Relaxed structures from a DFT study of Si at the Σ5 (310)[001] symmetric tilt grain boundary in fcc Al

They can include metastable forms and reference structures, such as a clean host or a free molecule. Learned potentials proposed many of the starting structures, and made any amorphous part.

A periodic cell (Al175Si), relaxed in r2SCAN with the first 24 atoms held:
176
Lattice="7.9893 6.3161 0 -7.9893 6.3161 0 0 0 28.652" pbc="T T T"
Al -0.998 0.87 0
Al -2.996 2.927 0
Al 0.999 2.927 0
Al -4.993 7.186 0
Al -0.999 7.186 0
Al 2.996 7.186 0
Al -2.996 9.243 0
Al 0.999 9.243 0
Al -2.996 5.407 1.286
Al 0.999 5.407 1.286
Al 4.993 5.407 1.286
Al 0.999 11.723 1.286
Al -0.998 3.461 1.794
Al 2.996 3.46 1.794
Al -0.999 9.777 1.794
Al 2.996 9.777 1.794
Al -0.998 3.461 26.858
Al 2.996 3.46 26.858
Al -0.999 9.777 26.858
Al 2.996 9.777 26.858
Al -2.996 5.407 27.366
Al 0.999 5.407 27.366
Al 4.993 5.407 27.366
Al 0.999 11.723 27.366
Al 0.999 1.571 2.379
Al -2.994 7.887 2.378
Al 1.001 7.886 2.379
Al 4.996 7.886 2.38
Al -4.993 6.023 3.041
Al -0.997 6.022 3.042
Al 2.997 6.02 3.043
Al 6.992 6.023 3.042
Al -2.99 4.094 3.724
Al 1.003 4.093 3.724
Al 4.997 4.095 3.724
Al 1.004 10.411 3.724
Al -0.994 2.21 4.301
Al -4.99 8.527 4.299
Al -0.994 8.525 4.299
Al 3 8.525 4.3
Al -6.985 6.637 4.949
Al -2.99 6.639 4.947
Al 1.005 6.636 4.95
Al 5 6.638 4.95
Al -4.986 4.742 5.578
Al -0.989 4.743 5.579
Al 3.005 4.743 5.58
Al -0.99 11.059 5.58
Al -2.988 2.84 6.215
Al 1.006 2.841 6.217
Al -2.988 9.16 6.217
Al 1.006 9.156 6.216
Al -0.985 0.943 6.842
Al -4.982 7.261 6.841
Al -0.987 7.258 6.842
Al 3.005 7.258 6.843
Al -2.984 5.366 7.481
Al 1.008 5.364 7.485
Al 5.003 5.368 7.49
Al 1.01 11.681 7.484
Al -0.985 3.467 8.108
Al 3.009 3.466 8.111
Al -0.983 9.784 8.111
Al 3.009 9.781 8.106
Al -2.982 7.88 8.744
Al 1.018 1.563 8.752
Al 1.008 7.879 8.751
Al 5.008 7.879 8.751
Al -4.977 5.985 9.372
Al -0.982 5.986 9.368
Al 3.001 5.99 9.386
Al 7.017 5.99 9.386
Al -2.979 4.1 10.017
Al 1.014 4.096 10.029
Al 5.012 4.104 10.018
Al 1.019 10.412 10.03
Al -0.974 2.211 10.599
Al -4.967 8.53 10.605
Al -0.992 8.53 10.603
Al 3.009 8.526 10.597
Si -2.974 6.592 11.172
Al -6.928 6.602 11.31
Al 0.979 6.599 11.309
Al 5.015 6.6 11.289
Al -4.947 4.73 11.929
Al -0.999 4.729 11.929
Al 2.998 4.744 11.941
Al -0.962 11.062 11.944
Al -2.974 2.838 12.522
Al 1.034 2.83 12.534
Al 1.007 9.146 12.529
Al -2.974 9.21 12.503
Al -0.964 0.906 13.034
Al -4.825 7.187 13.013
Al -1.126 7.187 13.012
Al 3.007 7.219 13.033
Al -0.978 3.394 14.315
Al 3.023 3.376 14.314
Al 1.017 5.446 14.341
Al 5.017 5.436 14.307
Al -0.977 9.692 14.315
Al 3.021 9.707 14.313
Al 1.025 11.768 14.342
Al -2.977 5.424 14.569
Al -0.984 0.92 15.61
Al -5.003 7.239 15.6
Al -0.947 7.237 15.599
Al 3.023 7.233 15.609
Al -2.979 2.851 16.131
Al 1.011 2.862 16.119
Al -2.979 9.172 16.123
Al 1.021 9.175 16.121
Al 3.011 4.748 16.693
Al -4.983 4.751 16.706
Al -0.975 4.751 16.708
Al -0.979 11.065 16.692
Al -6.979 6.613 17.368
Al -2.978 6.616 17.354
Al 1.022 6.613 17.367
Al 5.011 6.605 17.365
Al -0.984 2.227 18.05
Al -4.981 8.54 18.045
Al -0.982 8.539 18.044
Al 3.01 8.543 18.049
Al -2.98 4.11 18.628
Al 1.017 4.108 18.626
Al 5.009 4.107 18.622
Al 1.01 10.425 18.625
Al -4.978 5.996 19.268
Al -0.985 5.993 19.269
Al 3.01 5.992 19.272
Al 7.003 5.994 19.271
Al 1.014 1.571 19.904
Al -2.981 7.889 19.903
Al 1.01 7.887 19.905
Al 5.008 7.889 19.903
Al -0.986 3.474 20.541
Al 3.008 3.474 20.541
Al -0.987 9.789 20.541
Al 3.007 9.79 20.542
Al -2.984 5.373 21.164
Al 1.01 5.372 21.166
Al 5.006 5.371 21.165
Al 1.01 11.688 21.166
Al -0.992 0.949 21.81
Al -4.985 7.264 21.812
Al -0.991 7.264 21.811
Al 3.003 7.265 21.81
Al -2.988 2.847 22.434
Al 1.006 2.845 22.436
Al -2.988 9.162 22.434
Al 1.005 9.162 22.435
Al -4.988 4.748 23.073
Al -0.994 4.747 23.072
Al 3 4.745 23.072
Al -0.994 11.062 23.072
Al -6.984 6.641 23.704
Al -2.989 6.641 23.705
Al 1.005 6.64 23.703
Al 4.999 6.641 23.703
Al -0.995 2.211 24.353
Al -4.989 8.527 24.352
Al -0.995 8.526 24.351
Al 3 8.527 24.352
Al -2.992 4.094 24.929
Al 1.004 4.093 24.929
Al 4.998 4.093 24.928
Al 1.003 10.41 24.929
Al -4.99 6.024 25.613
Al -0.996 6.025 25.611
Al 2.998 6.024 25.611
Al 6.993 6.025 25.612
Al 1 1.57 26.274
Al -2.994 7.886 26.273
Al 0.999 7.887 26.273
Al 4.994 7.886 26.273

A periodic cell (Al175Si), relaxed in r2SCAN with the first 24 atoms held:
176
Lattice="7.9893 6.3161 0 -7.9893 6.3161 0 0 0 28.652" pbc="T T T"
Al -0.998 0.87 0
Al -2.996 2.927 0
Al 0.999 2.927 0
Al -4.993 7.186 0
Al -0.999 7.186 0
Al 2.996 7.186 0
Al -2.996 9.243 0
Al 0.999 9.243 0
Al -2.996 5.407 1.286
Al 0.999 5.407 1.286
Al 4.993 5.407 1.286
Al 0.999 11.723 1.286
Al -0.998 3.461 1.794
Al 2.996 3.46 1.794
Al -0.999 9.777 1.794
Al 2.996 9.777 1.794
Al -0.998 3.461 26.858
Al 2.996 3.46 26.858
Al -0.999 9.777 26.858
Al 2.996 9.777 26.858
Al -2.996 5.407 27.366
Al 0.999 5.407 27.366
Al 4.993 5.407 27.366
Al 0.999 11.723 27.366
Al 1 1.571 2.381
Al -2.994 7.887 2.378
Al 1 7.887 2.38
Al 4.995 7.886 2.38
Al -4.992 6.023 3.043
Al -0.997 6.023 3.042
Al 2.997 6.022 3.042
Al 6.991 6.024 3.042
Al -2.992 4.094 3.725
Al 1.003 4.095 3.724
Al 4.997 4.094 3.724
Al 1.004 10.41 3.724
Al -0.995 2.211 4.3
Al -4.988 8.527 4.302
Al -0.995 8.528 4.3
Al 3 8.526 4.301
Al -6.984 6.638 4.95
Al -2.99 6.638 4.95
Al 1.005 6.638 4.95
Al 4.999 6.638 4.949
Al -4.984 4.742 5.58
Al -0.99 4.743 5.581
Al 3.004 4.743 5.579
Al -0.991 11.06 5.58
Al -2.99 2.842 6.217
Al 1.007 2.844 6.216
Al -2.988 9.159 6.218
Al 1.007 9.158 6.22
Al -0.988 0.945 6.841
Al -4.979 7.26 6.842
Al -0.986 7.262 6.843
Al 3.005 7.261 6.844
Al -2.987 5.368 7.487
Al 1.008 5.371 7.489
Al 5.005 5.364 7.486
Al 1.008 11.681 7.485
Al -0.986 3.469 8.112
Al 3.013 3.467 8.111
Al -0.986 9.779 8.115
Al 3.007 9.782 8.109
Al 1.012 1.567 8.748
Al 5.006 7.884 8.747
Al -2.977 7.885 8.754
Al 1.007 7.885 8.753
Al -4.981 5.987 9.378
Al -0.984 6 9.382
Al 3.015 5.988 9.378
Al 7.007 5.987 9.376
Al -2.977 4.102 10.024
Al 1.015 4.103 10.026
Al 5.02 4.088 10.028
Al 1.002 10.403 10.027
Si -0.986 8.523 10.547
Al -0.981 2.218 10.603
Al -4.975 8.534 10.598
Al 3.012 8.531 10.597
Al -6.972 6.599 11.283
Al -2.975 6.61 11.275
Al 1.022 6.609 11.278
Al 5.014 6.599 11.282
Al -4.974 4.74 11.94
Al 3.015 4.74 11.943
Al -0.981 4.755 11.946
Al -0.979 11.045 11.932
Al -2.974 2.849 12.522
Al 1.022 2.849 12.524
Al -2.967 9.16 12.508
Al 1.01 9.16 12.507
Al -0.976 0.896 13.036
Al -4.971 7.22 13.036
Al 3.018 7.217 13.036
Al -0.98 7.253 13
Al -0.975 3.388 14.318
Al 3.027 3.388 14.315
Al -2.972 5.439 14.346
Al 1.02 5.441 14.345
Al -0.977 9.709 14.309
Al 3.009 9.703 14.315
Al 5.011 5.45 14.363
Al 1.021 11.768 14.368
Al -0.979 0.922 15.613
Al -4.968 7.234 15.612
Al -0.976 7.225 15.594
Al 3.012 7.233 15.612
Al -2.982 2.859 16.12
Al 1.019 2.858 16.119
Al -2.975 9.171 16.12
Al 1.011 9.171 16.122
Al -4.979 4.747 16.699
Al -0.98 4.746 16.702
Al 3.014 4.747 16.698
Al -0.983 11.066 16.698
Al -6.973 6.61 17.363
Al -2.976 6.607 17.362
Al 1.014 6.607 17.362
Al 5.009 6.611 17.363
Al -0.985 2.225 18.048
Al -4.978 8.541 18.047
Al -0.985 8.538 18.043
Al 3.009 8.541 18.048
Al -2.982 4.108 18.624
Al 1.015 4.108 18.623
Al 5.008 4.107 18.623
Al 1.013 10.424 18.624
Al -4.98 5.994 19.27
Al -0.985 5.993 19.271
Al 3.008 5.994 19.27
Al 7.003 5.993 19.269
Al 1.013 1.572 19.902
Al -2.981 7.888 19.901
Al 1.012 7.888 19.901
Al 5.007 7.887 19.903
Al -0.986 3.473 20.542
Al 3.008 3.473 20.541
Al -0.988 9.789 20.539
Al 3.007 9.789 20.541
Al -2.984 5.371 21.165
Al 1.01 5.371 21.165
Al 5.005 5.371 21.164
Al 1.01 11.686 21.164
Al -0.992 0.947 21.81
Al -4.986 7.264 21.81
Al -0.991 7.265 21.81
Al 3.002 7.263 21.81
Al -2.989 2.845 22.435
Al 1.006 2.846 22.435
Al -2.989 9.161 22.434
Al 1.005 9.162 22.434
Al -4.989 4.746 23.072
Al -0.993 4.746 23.073
Al 3.001 4.747 23.072
Al -0.994 11.062 23.071
Al -6.985 6.641 23.703
Al -2.989 6.641 23.703
Al 1.005 6.641 23.703
Al 4.998 6.641 23.704
Al -0.995 2.211 24.352
Al -4.989 8.526 24.352
Al -0.995 8.526 24.352
Al 2.999 8.526 24.352
Al -2.991 4.094 24.929
Al 1.004 4.095 24.929
Al 4.997 4.093 24.929
Al 1.002 10.409 24.928
Al -4.991 6.025 25.611
Al -0.997 6.025 25.611
Al 2.998 6.024 25.612
Al 6.992 6.024 25.611
Al 1 1.571 26.272
Al -2.994 7.886 26.275
Al 1 7.886 26.274
Al 4.995 7.886 26.272

A periodic cell (Al175Si), relaxed in r2SCAN with the first 24 atoms held:
176
Lattice="7.9893 6.3161 0 -7.9893 6.3161 0 0 0 28.652" pbc="T T T"
Al -0.998 0.87 0
Al -2.996 2.927 0
Al 0.999 2.927 0
Al -4.993 7.186 0
Al -0.999 7.186 0
Al 2.996 7.186 0
Al -2.996 9.243 0
Al 0.999 9.243 0
Al -2.996 5.407 1.286
Al 0.999 5.407 1.286
Al 4.993 5.407 1.286
Al 0.999 11.723 1.286
Al -0.998 3.461 1.794
Al 2.996 3.46 1.794
Al -0.999 9.777 1.794
Al 2.996 9.777 1.794
Al -0.998 3.461 26.858
Al 2.996 3.46 26.858
Al -0.999 9.777 26.858
Al 2.996 9.777 26.858
Al -2.996 5.407 27.366
Al 0.999 5.407 27.366
Al 4.993 5.407 27.366
Al 0.999 11.723 27.366
Al 1.002 1.569 2.376
Al -2.994 7.884 2.376
Al 1 7.884 2.376
Al 4.995 7.884 2.374
Al -4.992 6.019 3.039
Al -0.997 6.02 3.038
Al 2.997 6.018 3.037
Al 6.991 6.018 3.037
Al -2.993 4.087 3.72
Al 1.003 4.088 3.718
Al 4.998 4.087 3.718
Al 1.002 10.403 3.719
Al -0.995 2.202 4.293
Al -4.989 8.519 4.294
Al -0.994 8.519 4.295
Al 3 8.517 4.293
Al -6.984 6.626 4.943
Al -2.99 6.627 4.942
Al 1.003 6.626 4.942
Al 4.998 6.628 4.939
Al -4.985 4.731 5.573
Al -0.991 4.73 5.572
Al 3.003 4.731 5.567
Al -0.991 11.048 5.568
Al -2.989 2.828 6.21
Al 1.005 2.829 6.206
Al -2.988 9.144 6.206
Al 1.008 9.145 6.21
Al -0.988 0.929 6.828
Al -4.983 7.241 6.832
Al -0.986 7.241 6.832
Al 3.007 7.245 6.829
Al -2.987 5.345 7.478
Al 1.007 5.346 7.475
Al 5.003 5.35 7.463
Al 1.011 11.661 7.476
Al -0.987 3.446 8.104
Al 3.006 3.446 8.094
Al -0.98 9.764 8.094
Al 3.012 9.763 8.104
Al 1.011 1.548 8.734
Al -2.982 7.857 8.73
Al 1.013 7.863 8.732
Al 5.005 7.865 8.738
Al 3.006 5.972 9.348
Al 7.011 5.972 9.349
Al -4.978 5.962 9.366
Al -0.984 5.964 9.365
Al -2.98 4.074 10.025
Al 1.01 4.078 10.022
Al 5.011 4.076 9.987
Al 1.022 10.394 10.025
Al -0.972 2.194 10.601
Al -4.985 8.499 10.578
Al -0.973 8.501 10.581
Al 3.003 8.508 10.602
Al 5.012 6.575 11.246
Al -6.968 6.586 11.272
Al -2.975 6.574 11.277
Al 1.017 6.588 11.267
Al -4.977 4.72 11.945
Al -0.976 4.72 11.946
Al 3.009 4.709 11.883
Al -0.971 11.025 11.884
Al -2.976 2.804 12.517
Al -2.975 9.124 12.463
Al 1.028 2.825 12.556
Al 1.012 9.141 12.555
Al -0.996 0.839 13.041
Al -4.975 7.2 13.039
Al -0.971 7.2 13.039
Al 3.029 7.155 13.041
Al -0.989 3.372 14.317
Al 3.111 3.465 14.306
Al 3.029 9.689 14.317
Al -1.07 9.78 14.306
Al -2.975 5.447 14.396
Al 1.018 5.441 14.44
Al 1.016 11.759 14.429
Si 5.004 5.465 15.012
Al -0.981 0.939 15.624
Al -4.961 7.278 15.612
Al -0.993 7.279 15.614
Al 3.013 7.255 15.626
Al -2.979 2.882 16.14
Al 1.038 2.886 16.094
Al 0.991 9.203 16.096
Al -2.981 9.181 16.186
Al -4.987 4.769 16.693
Al -0.977 4.77 16.692
Al 2.998 4.758 16.756
Al -0.97 11.075 16.755
Al -6.972 6.634 17.36
Al -2.981 6.615 17.373
Al 1.013 6.635 17.365
Al 5.009 6.649 17.431
Al -0.98 2.246 18.046
Al 3.003 8.559 18.049
Al -4.986 8.555 18.062
Al -0.98 8.554 18.063
Al -2.982 4.123 18.631
Al 1.001 4.124 18.637
Al 1.021 10.438 18.636
Al 5.007 4.119 18.674
Al -4.982 6.006 19.275
Al -0.986 6.008 19.275
Al 3.005 6.01 19.283
Al 7.006 6.008 19.283
Al 1.006 1.582 19.91
Al -2.984 7.897 19.914
Al 1.017 7.898 19.908
Al 5.005 7.913 19.928
Al -0.987 3.489 20.552
Al 3 3.486 20.559
Al -0.983 9.802 20.557
Al 3.006 9.804 20.55
Al -2.985 5.382 21.174
Al 1.006 5.385 21.175
Al 5.002 5.387 21.183
Al 1.012 11.701 21.176
Al -0.99 0.961 21.822
Al -4.987 7.275 21.819
Al -0.992 7.274 21.818
Al 2.998 7.275 21.823
Al -2.99 2.857 22.444
Al 1.003 2.854 22.442
Al -2.99 9.171 22.444
Al 1.005 9.17 22.445
Al -4.99 4.752 23.079
Al -0.994 4.754 23.076
Al 2.999 4.755 23.08
Al -0.993 11.071 23.08
Al -6.985 6.647 23.712
Al -2.99 6.646 23.707
Al 1.002 6.648 23.711
Al 4.999 6.649 23.713
Al -0.995 2.216 24.358
Al -4.989 8.532 24.356
Al -0.997 8.532 24.357
Al 2.999 8.533 24.357
Al -2.991 4.099 24.933
Al 1.002 4.098 24.933
Al 4.997 4.099 24.931
Al 1.003 10.412 24.933
Al -4.991 6.029 25.616
Al -0.997 6.029 25.615
Al 2.997 6.029 25.619
Al 6.994 6.029 25.619
Al 0.999 1.572 26.278
Al -2.994 7.887 26.276
Al 1.001 7.889 26.275
Al 4.995 7.889 26.277

A slab (Al176Si), relaxed in r2SCAN with the first 24 atoms held:
177
Lattice="7.9893 6.3161 0 -7.9893 6.3161 0 0 0 40.44" pbc="T T F"
Al -0.998 3.526 19.047
Al 2.997 3.526 19.047
Al -0.998 9.842 19.047
Al 2.997 9.842 19.047
Al -2.995 5.48 19.573
Al 0.999 5.48 19.573
Al 4.994 5.48 19.573
Al 0.999 11.796 19.573
Al -2.995 2.933 20.843
Al 0.999 2.933 20.843
Al -2.995 9.249 20.843
Al 0.999 9.249 20.843
Al -0.998 0.877 21.005
Al -4.992 7.193 21.005
Al -0.998 7.193 21.005
Al 2.997 7.193 21.005
Al -2.995 5.362 22.151
Al 0.999 5.362 22.151
Al 4.994 5.362 22.151
Al 0.999 11.678 22.151
Al -0.998 3.425 22.66
Al 2.997 3.425 22.66
Al -0.998 9.741 22.66
Al 2.997 9.741 22.66
Al -0.995 3.564 6.561
Al 3 3.565 6.562
Al -0.994 9.879 6.564
Al 3.001 9.877 6.563
Al -2.99 5.393 7.043
Al 1.005 5.393 7.04
Al 5.001 5.394 7.044
Al 1.006 11.709 7.043
Al -0.992 1.015 7.598
Al -4.987 7.331 7.595
Al -0.992 7.329 7.598
Al 3.002 7.328 7.598
Al -2.99 2.882 8.357
Al 1.004 2.883 8.354
Al -2.99 9.198 8.355
Al 1.004 9.198 8.357
Al -4.99 4.794 9.004
Al -0.995 4.794 9.002
Al 2.998 4.795 9.003
Al -0.995 11.111 9.003
Al -6.986 6.679 9.563
Al -2.991 6.678 9.564
Al 1.004 6.678 9.564
Al 4.998 6.679 9.564
Al -0.993 2.226 10.222
Al -4.989 8.543 10.222
Al -0.994 8.541 10.223
Al 3 8.542 10.223
Al -2.992 4.114 10.871
Al 1.002 4.115 10.871
Al 4.997 4.116 10.87
Al 1.002 10.431 10.871
Al -4.987 6.022 11.489
Al -0.992 6.022 11.489
Al 3.002 6.022 11.489
Al 6.998 6.022 11.488
Al 1.003 1.595 12.11
Al -2.992 7.91 12.112
Al 1.003 7.91 12.112
Al 4.998 7.91 12.111
Al -0.994 3.5 12.752
Al 3 3.5 12.752
Al -0.994 9.817 12.754
Al 3 9.816 12.752
Al -2.993 5.415 13.377
Al 1.002 5.414 13.379
Al 4.997 5.415 13.377
Al 1.001 11.731 13.378
Al -0.998 0.994 14.019
Al -4.993 7.311 14.019
Al -0.998 7.31 14.02
Al 2.996 7.31 14.02
Al -2.994 2.891 14.643
Al 1.001 2.891 14.642
Al -2.994 9.208 14.642
Al 1 9.208 14.644
Al -4.989 4.795 15.268
Al -0.994 4.795 15.269
Al 3 4.795 15.268
Al -0.995 11.112 15.268
Al -6.986 6.691 15.903
Al -2.992 6.691 15.903
Al 1.003 6.692 15.903
Al 4.999 6.691 15.903
Al -0.995 2.263 16.552
Al -4.991 8.579 16.553
Al -0.996 8.579 16.554
Al 2.998 8.578 16.553
Al -2.994 4.156 17.124
Al 1.002 4.155 17.125
Al 4.998 4.156 17.125
Al 1.002 10.472 17.126
Al -4.992 6.08 17.803
Al -0.996 6.079 17.803
Al 2.997 6.081 17.803
Al 6.993 6.08 17.804
Al 0.998 1.625 18.452
Al -2.995 7.942 18.454
Al 1 7.941 18.454
Al 4.993 7.942 18.451
Al 1 1.539 23.239
Al -2.992 7.854 23.235
Al 1.002 7.853 23.233
Al 4.993 7.855 23.235
Al -4.992 5.988 23.893
Al -0.995 5.987 23.891
Al 2.995 5.986 23.892
Al 6.994 5.989 23.892
Al -2.995 4.052 24.577
Al 0.998 4.05 24.578
Al 4.994 4.052 24.576
Al 1.001 10.373 24.571
Al -0.999 2.166 25.162
Al -4.99 8.483 25.161
Al -0.997 8.484 25.159
Al 2.996 8.485 25.159
Al -6.992 6.594 25.801
Al -2.995 6.597 25.789
Al 1 6.594 25.797
Al 4.993 6.594 25.787
Al -4.997 4.694 26.43
Al -0.999 4.695 26.429
Al 2.993 4.695 26.427
Al -1 11.012 26.427
Al -2.996 2.791 27.074
Al 0.999 2.79 27.062
Al -2.999 9.106 27.067
Al 0.997 9.111 27.057
Al -0.999 0.884 27.692
Al -4.992 7.2 27.692
Al -1.009 7.198 27.682
Al 3.012 7.199 27.683
Al -3.002 5.299 28.329
Al 1.001 5.294 28.328
Al 5.001 5.3 28.328
Al 1 11.615 28.337
Al -0.993 3.4 28.948
Al 2.998 3.399 28.95
Al -0.993 9.721 28.962
Al 2.997 9.722 28.959
Al 0.998 7.831 29.539
Al 1 1.491 29.585
Al -2.989 7.807 29.602
Al 4.988 7.806 29.603
Al -4.983 5.925 30.235
Al -1.007 5.915 30.214
Al 3.002 5.912 30.217
Al 6.982 5.927 30.234
Al -3.019 4.048 30.865
Al 0.998 4.033 30.856
Al 5.019 4.049 30.861
Al 1.001 10.384 30.882
Al -0.996 2.182 31.464
Al -4.995 8.496 31.459
Al -0.98 8.478 31.458
Al 2.979 8.476 31.459
Al 0.999 6.574 32.006
Al -6.988 6.584 32.099
Al -2.957 6.58 32.159
Al 4.958 6.579 32.165
Al -1.062 4.678 32.786
Al 3.059 4.677 32.788
Al -4.982 4.731 32.855
Al -1.004 11.045 32.853
Al -3.036 2.761 33.417
Al -2.955 9.078 33.413
Al 1 9.152 33.377
Al 1 2.862 33.478
Al -0.976 0.981 33.898
Al -5.015 7.299 33.897
Al -0.896 7.23 33.96
Al 2.893 7.229 33.957
Si 0.997 5.39 34.316

A slab (Al176Si), relaxed in r2SCAN with the first 24 atoms held:
177
Lattice="7.9893 6.3161 0 -7.9893 6.3161 0 0 0 40.44" pbc="T T F"
Al -0.998 3.526 19.047
Al 2.997 3.526 19.047
Al -0.998 9.842 19.047
Al 2.997 9.842 19.047
Al -2.995 5.48 19.573
Al 0.999 5.48 19.573
Al 4.994 5.48 19.573
Al 0.999 11.796 19.573
Al -2.995 2.933 20.843
Al 0.999 2.933 20.843
Al -2.995 9.249 20.843
Al 0.999 9.249 20.843
Al -0.998 0.877 21.005
Al -4.992 7.193 21.005
Al -0.998 7.193 21.005
Al 2.997 7.193 21.005
Al -2.995 5.362 22.151
Al 0.999 5.362 22.151
Al 4.994 5.362 22.151
Al 0.999 11.678 22.151
Al -0.998 3.425 22.66
Al 2.997 3.425 22.66
Al -0.998 9.741 22.66
Al 2.997 9.741 22.66
Al -0.992 3.565 6.561
Al 3.002 3.567 6.559
Al -0.992 9.883 6.562
Al 3.003 9.883 6.56
Al -2.987 5.396 7.04
Al 1.007 5.395 7.041
Al 5.001 5.396 7.04
Al 1.007 11.713 7.04
Al -0.992 1.016 7.596
Al -4.986 7.333 7.595
Al -0.992 7.333 7.595
Al 3.004 7.333 7.598
Al -2.989 2.885 8.355
Al 1.006 2.885 8.355
Al -2.989 9.201 8.354
Al 1.006 9.201 8.355
Al -4.989 4.797 9.002
Al -0.994 4.797 9.002
Al 3.001 4.796 9.002
Al -0.993 11.114 9.002
Al -6.984 6.681 9.563
Al -2.99 6.682 9.562
Al 1.005 6.68 9.563
Al 5 6.681 9.563
Al -0.992 2.227 10.222
Al -4.987 8.543 10.222
Al -0.993 8.543 10.221
Al 3.002 8.543 10.223
Al -2.991 4.117 10.871
Al 1.004 4.117 10.87
Al 4.999 4.118 10.87
Al 1.004 10.434 10.871
Al -4.985 6.024 11.488
Al -0.991 6.024 11.488
Al 3.004 6.024 11.489
Al 6.999 6.024 11.488
Al 1.004 1.596 12.11
Al -2.991 7.912 12.11
Al 1.004 7.911 12.11
Al 4.999 7.911 12.111
Al -0.993 3.501 12.752
Al 3.002 3.501 12.752
Al -0.993 9.818 12.752
Al 3.001 9.818 12.753
Al -2.993 5.416 13.377
Al 1.002 5.416 13.377
Al 4.997 5.416 13.377
Al 1.002 11.732 13.378
Al -0.998 0.995 14.02
Al -4.993 7.311 14.02
Al -0.997 7.311 14.02
Al 2.997 7.31 14.02
Al -2.994 2.892 14.644
Al 1.001 2.892 14.642
Al -2.994 9.208 14.642
Al 1.001 9.208 14.644
Al -4.989 4.795 15.268
Al -0.994 4.796 15.268
Al 3 4.795 15.269
Al -0.995 11.112 15.268
Al -6.986 6.693 15.902
Al -2.991 6.693 15.903
Al 1.004 6.691 15.904
Al 4.997 6.691 15.903
Al -0.995 2.263 16.552
Al -4.991 8.581 16.552
Al -0.996 8.58 16.552
Al 3 8.578 16.553
Al -2.992 4.156 17.125
Al 1.001 4.157 17.126
Al 4.998 4.156 17.126
Al 1.003 10.472 17.125
Al -4.991 6.082 17.803
Al -0.996 6.081 17.804
Al 2.998 6.08 17.805
Al 6.993 6.082 17.805
Al 0.998 1.626 18.452
Al -2.995 7.943 18.452
Al 0.999 7.941 18.454
Al 4.994 7.941 18.454
Al 0.997 1.54 23.235
Al -2.99 7.856 23.237
Al 1.002 7.857 23.235
Al 4.994 7.856 23.237
Al -4.992 5.986 23.891
Al -0.994 5.989 23.892
Al 2.999 5.987 23.894
Al 6.99 5.989 23.893
Al -2.993 4.053 24.575
Al 1.002 4.055 24.578
Al 4.994 4.056 24.578
Al 1 10.37 24.575
Al -0.999 2.173 25.165
Al -4.991 8.486 25.157
Al -0.994 8.487 25.166
Al 2.998 8.489 25.161
Al -6.989 6.597 25.788
Al -2.997 6.599 25.791
Al 1.002 6.599 25.799
Al 4.99 6.597 25.799
Al -4.996 4.699 26.433
Al -1.002 4.701 26.425
Al 2.995 4.699 26.431
Al -0.997 11.018 26.425
Al -2.994 2.797 27.075
Al 1 2.798 27.065
Al -2.995 9.113 27.067
Al 0.997 9.113 27.073
Al -0.994 0.892 27.691
Al -4.991 7.204 27.682
Al -0.998 7.207 27.688
Al 2.998 7.202 27.688
Al -2.99 5.308 28.333
Al 0.996 5.305 28.335
Al 5.003 5.305 28.335
Al 0.997 11.624 28.334
Al -0.992 3.415 28.956
Al 3.001 3.408 28.951
Al -0.997 9.732 28.957
Al 2.999 9.73 28.963
Al 0.999 1.504 29.573
Al -2.992 7.822 29.573
Al 0.993 7.824 29.578
Al 5.002 7.824 29.581
Al -4.992 5.935 30.218
Al -0.978 5.923 30.233
Al 2.998 5.942 30.21
Al 6.973 5.924 30.235
Al -2.997 4.08 30.89
Al 1.021 4.06 30.921
Al 4.975 4.06 30.921
Al 1.002 10.396 30.89
Al -1.016 2.183 31.434
Al -4.992 8.505 31.436
Al -0.978 8.498 31.432
Al 2.998 8.498 31.442
Al -6.991 6.618 32.092
Al -2.987 6.618 32.089
Al 1.012 6.587 32.112
Al 4.99 6.589 32.113
Al -1.004 4.731 32.842
Al -0.988 11.051 32.845
Al -4.992 4.707 32.855
Al 3 4.746 32.893
Al -2.988 2.794 33.404
Al 0.974 2.802 33.434
Al -2.959 9.121 33.433
Al 0.993 9.11 33.401
Al -4.988 7.216 33.842
Al -0.997 0.966 33.897
Al -0.992 7.277 33.894
Al 2.997 7.316 33.899
Si 3.003 3.175 34.952
